Relaxed structures from a DFT study of Mn on Rh's site in Rh (Fm-3m)

They can include metastable forms and reference structures, such as a clean host or a free molecule. Learned potentials proposed many of the starting structures, and made any amorphous part.

A periodic cell (MnRh107, net moment 1 μB), relaxed in PBEsol:
108
Lattice="0 0 11.3391 11.3391 0 0 0 11.3391 0" pbc="T T T"
Rh 1.888 0.004 1.885
Rh 5.682 0.003 1.872
Rh 9.432 0.004 1.872
Rh 3.78 1.892 1.885
Rh 7.557 1.878 1.871
Rh 11.335 1.892 1.885
Rh 1.887 3.783 1.887
Rh 5.669 3.78 1.886
Rh 9.446 3.78 1.885
Rh 3.778 5.673 1.887
Rh 7.557 5.673 1.885
Rh 11.336 5.673 1.887
Rh 1.888 7.562 1.887
Rh 5.669 7.565 1.885
Rh 9.446 7.565 1.885
Rh 3.78 9.453 1.885
Rh 7.557 9.468 1.872
Rh 11.335 9.454 1.885
Rh 0.001 0.003 3.779
Rh 3.775 0.003 3.779
Rh 7.557 0.003 3.774
Rh 1.887 1.894 3.776
Rh 5.668 1.893 3.773
Rh 9.446 1.893 3.773
Rh 3.778 3.781 3.774
Rh 7.558 3.787 3.78
Rh 11.336 3.782 3.774
Rh 1.887 5.673 3.777
Rh 5.666 5.673 3.775
Rh 9.448 5.673 3.775
Rh 3.778 7.564 3.774
Rh 7.557 7.559 3.78
Rh 11.335 7.565 3.775
Rh 1.888 9.452 3.776
Rh 5.668 9.453 3.773
Rh 9.446 9.453 3.773
Rh 1.888 0.003 5.665
Rh 5.668 0.003 5.666
Rh 9.446 0.003 5.666
Rh 3.778 1.895 5.666
Rh 7.557 1.891 5.666
Rh 11.336 1.894 5.666
Rh 1.888 3.784 5.666
Rh 5.666 3.782 5.666
Rh 9.448 3.782 5.666
Rh 3.778 5.673 5.666
Rh 7.557 5.673 5.665
Rh 11.336 5.673 5.666
Rh 1.887 7.562 5.666
Rh 5.666 7.563 5.666
Rh 9.448 7.563 5.666
Rh 3.778 9.451 5.666
Rh 7.557 9.455 5.666
Rh 11.337 9.452 5.666
Rh 0.001 0.003 7.552
Rh 3.774 0.004 7.552
Rh 7.557 0.003 7.558
Rh 1.888 1.893 7.556
Rh 5.669 1.892 7.559
Rh 9.446 1.892 7.558
Rh 3.778 3.782 7.557
Rh 7.557 3.787 7.552
Rh 11.336 3.782 7.557
Rh 1.888 5.673 7.555
Rh 5.666 5.673 7.556
Rh 9.448 5.673 7.556
Rh 3.778 7.564 7.557
Rh 7.557 7.559 7.552
Rh 11.336 7.564 7.557
Rh 1.888 9.452 7.556
Rh 5.669 9.453 7.559
Rh 9.446 9.453 7.558
Rh 1.888 0.003 9.447
Rh 3.78 1.893 9.446
Rh 11.334 1.892 9.446
Rh 1.888 3.783 9.445
Rh 5.668 3.78 9.446
Rh 9.446 3.78 9.446
Rh 3.778 5.673 9.444
Rh 7.558 5.673 9.447
Rh 11.336 5.673 9.445
Rh 1.888 7.563 9.445
Rh 5.668 7.566 9.446
Rh 9.446 7.566 9.446
Rh 3.78 9.453 9.446
Rh 11.334 9.453 9.446
Rh 5.681 0.003 9.46
Rh 9.433 0.003 9.46
Rh 7.557 1.878 9.461
Rh 7.558 9.467 9.46
Rh 3.781 0.003 11.335
Mn 7.558 0.005 11.335
Rh 11.333 0.003 11.335
Rh 1.888 1.891 11.335
Rh 5.682 1.879 11.335
Rh 9.433 1.879 11.336
Rh 0.001 3.786 11.335
Rh 3.774 3.786 11.336
Rh 7.557 3.781 11.335
Rh 1.888 5.673 11.335
Rh 5.668 5.673 11.335
Rh 9.446 5.673 11.336
Rh 0.001 7.56 11.335
Rh 3.775 7.56 11.336
Rh 7.557 7.565 11.335
Rh 1.888 9.454 11.335
Rh 5.682 9.467 11.335
Rh 9.432 9.467 11.336

A periodic cell (MnRh107, net moment 1.8 μB), relaxed in PBEsol:
108
Lattice="0 0 11.3391 11.3391 0 0 0 11.3391 0" pbc="T T T"
Rh 3.784 0 0
Mn 7.559 0 0
Rh 11.335 0 0
Rh 1.89 1.889 0
Rh 5.684 1.876 0
Rh 9.435 1.876 0
Rh 0.004 3.783 0
Rh 3.776 3.783 0
Rh 7.559 3.776 0
Rh 1.89 5.67 0
Rh 5.67 5.67 0
Rh 9.448 5.67 0
Rh 0.004 7.556 0
Rh 3.776 7.556 0
Rh 7.559 7.563 0
Rh 1.89 9.45 0
Rh 5.684 9.463 0
Rh 9.435 9.463 0
Rh 1.89 0 1.889
Rh 5.684 0 1.876
Rh 9.435 0 1.876
Rh 3.783 1.889 1.889
Rh 7.559 1.876 1.876
Rh 11.336 1.889 1.889
Rh 1.89 3.779 1.891
Rh 5.67 3.777 1.889
Rh 9.448 3.777 1.889
Rh 0 5.67 1.891
Rh 3.78 5.67 1.891
Rh 7.559 5.67 1.889
Rh 1.89 7.56 1.891
Rh 5.67 7.562 1.889
Rh 9.448 7.562 1.889
Rh 3.783 9.45 1.889
Rh 7.559 9.463 1.876
Rh 11.336 9.45 1.889
Rh 0.004 0 3.783
Rh 3.776 0 3.783
Rh 7.559 0 3.776
Rh 1.89 1.891 3.779
Rh 5.67 1.889 3.777
Rh 9.448 1.889 3.777
Rh 3.781 3.778 3.778
Rh 7.559 3.783 3.783
Rh 11.338 3.778 3.778
Rh 1.89 5.67 3.78
Rh 5.668 5.67 3.779
Rh 9.451 5.67 3.779
Rh 3.781 7.561 3.778
Rh 7.559 7.556 3.783
Rh 11.338 7.561 3.778
Rh 1.89 9.448 3.779
Rh 5.67 9.45 3.777
Rh 9.448 9.45 3.777
Rh 1.89 0 5.67
Rh 5.67 0 5.67
Rh 9.448 0 5.67
Rh 0 1.891 5.67
Rh 3.78 1.891 5.67
Rh 7.559 1.889 5.67
Rh 1.89 3.78 5.67
Rh 5.668 3.779 5.67
Rh 9.451 3.779 5.67
Rh 0.001 5.67 5.67
Rh 3.779 5.67 5.67
Rh 7.559 5.67 5.67
Rh 1.89 7.559 5.67
Rh 5.668 7.56 5.67
Rh 9.451 7.56 5.67
Rh 0 9.448 5.67
Rh 3.78 9.448 5.67
Rh 7.559 9.45 5.67
Rh 0.004 0 7.556
Rh 3.776 0 7.556
Rh 7.559 0 7.563
Rh 1.89 1.891 7.56
Rh 5.67 1.889 7.562
Rh 9.448 1.889 7.562
Rh 3.781 3.778 7.561
Rh 7.559 3.783 7.556
Rh 11.338 3.778 7.561
Rh 1.89 5.67 7.559
Rh 5.668 5.67 7.56
Rh 9.451 5.67 7.56
Rh 3.781 7.561 7.561
Rh 7.559 7.556 7.556
Rh 11.338 7.561 7.561
Rh 1.89 9.448 7.56
Rh 5.67 9.45 7.562
Rh 9.448 9.45 7.562
Rh 1.89 3.779 9.448
Rh 0 5.67 9.448
Rh 3.78 5.67 9.448
Rh 1.89 7.56 9.448
Rh 1.89 0 9.45
Rh 5.684 0 9.463
Rh 9.435 0 9.463
Rh 3.783 1.889 9.45
Rh 7.559 1.876 9.463
Rh 11.336 1.889 9.45
Rh 5.67 3.777 9.45
Rh 9.448 3.777 9.45
Rh 7.559 5.67 9.45
Rh 5.67 7.562 9.45
Rh 9.448 7.562 9.45
Rh 3.783 9.45 9.45
Rh 7.559 9.463 9.463
Rh 11.336 9.45 9.45

A periodic cell (MnRh107, net moment 2 μB), relaxed in r2SCAN:
108
Lattice="0 0 11.4004 11.4004 0 0 0 11.4004 0" pbc="T T T"
Rh 3.809 0 0
Mn 7.6 0 0
Rh 11.392 0 0
Rh 1.9 1.899 0
Rh 5.703 1.898 0
Rh 9.498 1.898 0
Rh 0.007 3.807 0
Rh 3.793 3.807 0
Rh 7.6 3.792 0
Rh 1.9 5.7 0
Rh 5.701 5.7 0
Rh 9.499 5.7 0
Rh 0.007 7.594 0
Rh 3.793 7.594 0
Rh 7.6 7.609 0
Rh 1.9 9.501 0
Rh 5.703 9.503 0
Rh 9.498 9.503 0
Rh 1.9 0 1.899
Rh 5.703 0 1.898
Rh 9.498 0 1.898
Rh 3.802 1.9 1.9
Rh 7.6 1.898 1.898
Rh 11.399 1.9 1.9
Rh 1.9 3.8 1.902
Rh 5.7 3.799 1.9
Rh 9.501 3.799 1.9
Rh 0 5.7 1.902
Rh 3.8 5.7 1.902
Rh 7.6 5.7 1.899
Rh 1.9 7.6 1.902
Rh 5.7 7.602 1.9
Rh 9.501 7.602 1.9
Rh 3.802 9.5 1.9
Rh 7.6 9.503 1.898
Rh 11.399 9.5 1.9
Rh 0.007 0 3.807
Rh 3.793 0 3.807
Rh 7.6 0 3.792
Rh 1.9 1.902 3.8
Rh 5.7 1.9 3.799
Rh 9.501 1.9 3.799
Rh 3.801 3.799 3.799
Rh 7.6 3.807 3.807
Rh 11.399 3.799 3.799
Rh 1.9 5.7 3.802
Rh 5.698 5.7 3.8
Rh 9.503 5.7 3.8
Rh 3.801 7.602 3.799
Rh 7.6 7.594 3.807
Rh 11.399 7.602 3.799
Rh 1.9 9.498 3.8
Rh 5.7 9.5 3.799
Rh 9.501 9.5 3.799
Rh 1.9 0 5.7
Rh 5.701 0 5.7
Rh 9.499 0 5.7
Rh 0 1.902 5.7
Rh 3.8 1.902 5.7
Rh 7.6 1.899 5.7
Rh 1.9 3.802 5.7
Rh 5.698 3.8 5.7
Rh 9.503 3.8 5.7
Rh 0.002 5.7 5.7
Rh 3.799 5.7 5.7
Rh 7.6 5.7 5.7
Rh 1.9 7.599 5.7
Rh 5.698 7.6 5.7
Rh 9.503 7.6 5.7
Rh 0 9.498 5.7
Rh 3.8 9.498 5.7
Rh 7.6 9.501 5.7
Rh 0.007 0 7.594
Rh 3.793 0 7.594
Rh 7.6 0 7.609
Rh 1.9 1.902 7.6
Rh 5.7 1.9 7.602
Rh 9.501 1.9 7.602
Rh 3.801 3.799 7.602
Rh 7.6 3.807 7.594
Rh 11.399 3.799 7.602
Rh 1.9 5.7 7.599
Rh 5.698 5.7 7.6
Rh 9.503 5.7 7.6
Rh 3.801 7.602 7.602
Rh 7.6 7.594 7.594
Rh 11.399 7.602 7.602
Rh 1.9 9.498 7.6
Rh 5.7 9.5 7.602
Rh 9.501 9.5 7.602
Rh 1.9 0 9.501
Rh 5.703 0 9.503
Rh 9.498 0 9.503
Rh 3.802 1.9 9.5
Rh 7.6 1.898 9.503
Rh 11.399 1.9 9.5
Rh 1.9 3.8 9.498
Rh 5.7 3.799 9.5
Rh 9.501 3.799 9.5
Rh 0 5.7 9.498
Rh 3.8 5.7 9.498
Rh 7.6 5.7 9.501
Rh 1.9 7.6 9.498
Rh 5.7 7.602 9.5
Rh 9.501 7.602 9.5
Rh 3.802 9.5 9.5
Rh 7.6 9.503 9.503
Rh 11.399 9.5 9.5

A periodic cell (MnRh107, net moment 2.1 μB), relaxed in RPBE:
108
Lattice="0 0 11.5594 11.5594 0 0 0 11.5594 0" pbc="T T T"
Rh 3.859 0 0
Mn 7.706 0 0
Rh 11.553 0 0
Rh 1.927 1.926 0
Rh 5.788 1.918 0
Rh 9.625 1.918 0
Rh 7.706 3.847 0
Rh 0.005 3.859 0
Rh 3.848 3.859 0
Rh 1.927 5.78 0
Rh 5.781 5.78 0
Rh 9.632 5.78 0
Rh 0.005 7.701 0
Rh 3.848 7.701 0
Rh 7.706 7.713 0
Rh 1.927 9.634 0
Rh 5.788 9.641 0
Rh 9.625 9.641 0
Rh 1.927 0 1.926
Rh 5.788 0 1.918
Rh 9.625 0 1.918
Rh 3.855 1.926 1.926
Rh 7.706 1.918 1.918
Rh 11.557 1.926 1.926
Rh 1.927 3.853 1.929
Rh 5.78 3.851 1.926
Rh 9.632 3.851 1.926
Rh 0 5.78 1.929
Rh 3.853 5.78 1.929
Rh 7.706 5.78 1.926
Rh 1.927 7.706 1.929
Rh 5.78 7.708 1.926
Rh 9.632 7.708 1.926
Rh 3.855 9.633 1.926
Rh 7.706 9.641 1.918
Rh 11.557 9.633 1.926
Rh 7.706 0 3.847
Rh 0.005 0 3.859
Rh 3.848 0 3.859
Rh 1.927 1.929 3.853
Rh 5.78 1.926 3.851
Rh 9.632 1.926 3.851
Rh 3.854 3.852 3.852
Rh 7.706 3.859 3.859
Rh 11.558 3.852 3.852
Rh 1.927 5.78 3.854
Rh 5.778 5.78 3.853
Rh 9.635 5.78 3.853
Rh 3.854 7.708 3.852
Rh 7.706 7.701 3.859
Rh 11.558 7.708 3.852
Rh 1.927 9.631 3.853
Rh 5.78 9.633 3.851
Rh 9.632 9.633 3.851
Rh 1.927 0 5.78
Rh 5.781 0 5.78
Rh 9.632 0 5.78
Rh 0 1.929 5.78
Rh 3.853 1.929 5.78
Rh 7.706 1.926 5.78
Rh 1.927 3.854 5.78
Rh 5.778 3.853 5.78
Rh 9.635 3.853 5.78
Rh 0.001 5.78 5.78
Rh 3.852 5.78 5.78
Rh 7.706 5.78 5.78
Rh 1.927 7.705 5.78
Rh 5.778 7.706 5.78
Rh 9.635 7.706 5.78
Rh 0 9.631 5.78
Rh 3.853 9.631 5.78
Rh 7.706 9.634 5.78
Rh 0.005 0 7.701
Rh 3.848 0 7.701
Rh 7.706 0 7.713
Rh 1.927 1.929 7.706
Rh 5.78 1.926 7.708
Rh 9.632 1.926 7.708
Rh 3.854 3.852 7.708
Rh 7.706 3.859 7.701
Rh 11.558 3.852 7.708
Rh 1.927 5.78 7.705
Rh 5.778 5.78 7.706
Rh 9.635 5.78 7.706
Rh 3.854 7.708 7.708
Rh 7.706 7.701 7.701
Rh 11.558 7.708 7.708
Rh 1.927 9.631 7.706
Rh 5.78 9.633 7.708
Rh 9.632 9.633 7.708
Rh 1.927 0 9.634
Rh 5.788 0 9.641
Rh 9.625 0 9.641
Rh 3.855 1.926 9.633
Rh 7.706 1.918 9.641
Rh 11.557 1.926 9.633
Rh 1.927 3.853 9.631
Rh 5.78 3.851 9.633
Rh 9.632 3.851 9.633
Rh 0 5.78 9.631
Rh 3.853 5.78 9.631
Rh 7.706 5.78 9.634
Rh 1.927 7.706 9.631
Rh 5.78 7.708 9.633
Rh 9.632 7.708 9.633
Rh 3.855 9.633 9.633
Rh 7.706 9.641 9.641
Rh 11.557 9.633 9.633
